Relaxed structures: Mo(110) on Sc2Si2O7(111) (thortveitite structure)

The metal film is strained to fit the substrate, and the learned potential PET-MAD placed it. DFT then relaxed the substrate's upper half and the film's two nearest planes, with the rest of the film rigid.

The interface (24 Mo, 21 O, 6 Sc and 6 Si atoms), relaxed in r2SCAN+rVV10:
57
Lattice="5.3419 0 0 -0.7554 7.5202 0 0 0 27.839" pbc="T T F"
O 1.073 7.024 5.5
O 0.231 3.63 5.749
Sc 1.671 4.913 6.073
O 4.245 1.321 6.229
Si 2.969 0.265 6.411
O 3.025 3.629 6.473
Si 4.458 2.968 6.692
O 3.117 6.455 6.745
Sc -0.407 7.149 7.118
O 1.961 0.955 7.489
O 0.691 5.547 7.778
O 4.944 2.961 8.274
O 5.195 0.275 9.023
Sc 1.249 1.953 9.075
O 2.205 3.898 9.331
Si 1.313 5.262 9.255
O 2.259 6.495 9.672
Si 3.963 0.203 10.073
O 3.085 1.573 10.092
Sc 4.03 3.483 10.224
O 0.047 5.128 10.267
O 0.26 2.283 10.929
O 3.739 7.305 11.54
O 3.842 4.258 12.173
Sc -0.14 5.971 12.163
O 1.555 0.438 12.328
Si 0.679 1.807 12.43
O 1.751 5.586 12.848
O 1.629 2.977 13.061
Sc 3.325 0.024 13.213
Si 2.646 4.256 13.325
O 4.784 1.629 13.513
O 4.417 6.396 14.082
Mo -0.019 0.563 15.443
Mo 4.176 3.008 15.519
Mo 1.528 3.026 15.617
Mo 0.453 5.537 15.603
Mo 3.093 5.596 15.6
Mo 2.599 0.556 15.835
Mo 0.737 1.793 17.828
Mo 3.463 1.784 17.839
Mo -0.369 4.287 17.764
Mo 2.301 4.277 17.823
Mo 3.832 6.795 17.847
Mo 1.133 6.78 17.856
Mo 0.009 0.52 20.088
Mo 2.68 0.52 20.088
Mo 1.538 3.027 20.088
Mo 4.209 3.027 20.088
Mo 0.396 5.534 20.088
Mo 3.067 5.534 20.088
Mo 0.773 1.774 22.311
Mo 3.444 1.774 22.311
Mo -0.369 4.28 22.311
Mo 2.302 4.28 22.311
Mo 1.16 6.787 22.311
Mo 3.831 6.787 22.311

The substrate's slab alone (21 O, 6 Sc and 6 Si atoms), relaxed in r2SCAN+rVV10:
33
Lattice="5.3419 0 0 -0.7554 7.5202 0 0 0 27.839" pbc="T T F"
O 1.073 7.024 5.5
O 0.231 3.63 5.749
Sc 1.671 4.913 6.073
O 4.245 1.321 6.229
Si 2.969 0.265 6.411
O 3.025 3.629 6.473
Si 4.458 2.968 6.692
O 3.117 6.455 6.745
Sc -0.407 7.149 7.118
O 1.961 0.955 7.489
O 0.691 5.547 7.778
O 4.944 2.961 8.274
O 5.195 0.275 9.023
Sc 1.249 1.953 9.075
O 2.205 3.898 9.331
Si 1.313 5.262 9.255
O 2.259 6.495 9.672
Si 3.98 0.183 10.085
O 3.094 1.541 10.067
Sc 4.014 3.432 10.147
O 0.026 5.114 10.261
O 0.342 2.437 11.008
O 3.847 7.367 11.55
O 3.319 4.392 11.81
Sc -0.432 5.73 12.193
O 1.403 6.417 12.511
Si 0.763 2.411 12.615
O 2.149 1.682 12.892
Si 2.302 5.09 12.872
O 1.016 4.05 13.07
Sc 3.562 0.452 13.236
O 4.933 1.812 13.53
O 3.424 5.862 13.799

The strained film alone (24 Mo atoms), relaxed in r2SCAN+rVV10:
24
Lattice="5.3419 0 0 -0.7554 7.5202 0 0 0 27.839" pbc="T T F"
Mo 1.908 0.314 15.732
Mo 4.579 0.314 15.732
Mo 0.766 2.821 15.732
Mo 3.437 2.821 15.732
Mo -0.376 5.328 15.732
Mo 2.295 5.328 15.732
Mo 0.002 1.568 17.901
Mo 2.673 1.568 17.901
Mo 1.531 4.075 17.901
Mo 4.202 4.075 17.901
Mo 0.389 6.582 17.901
Mo 3.06 6.582 17.901
Mo 1.909 0.312 20.173
Mo 4.58 0.312 20.173
Mo 0.767 2.819 20.173
Mo 3.438 2.819 20.173
Mo -0.375 5.325 20.173
Mo 2.296 5.325 20.173
Mo 0.002 1.565 22.396
Mo 2.673 1.565 22.396
Mo 1.531 4.072 22.396
Mo 4.202 4.072 22.396
Mo 0.389 6.579 22.396
Mo 3.06 6.579 22.396
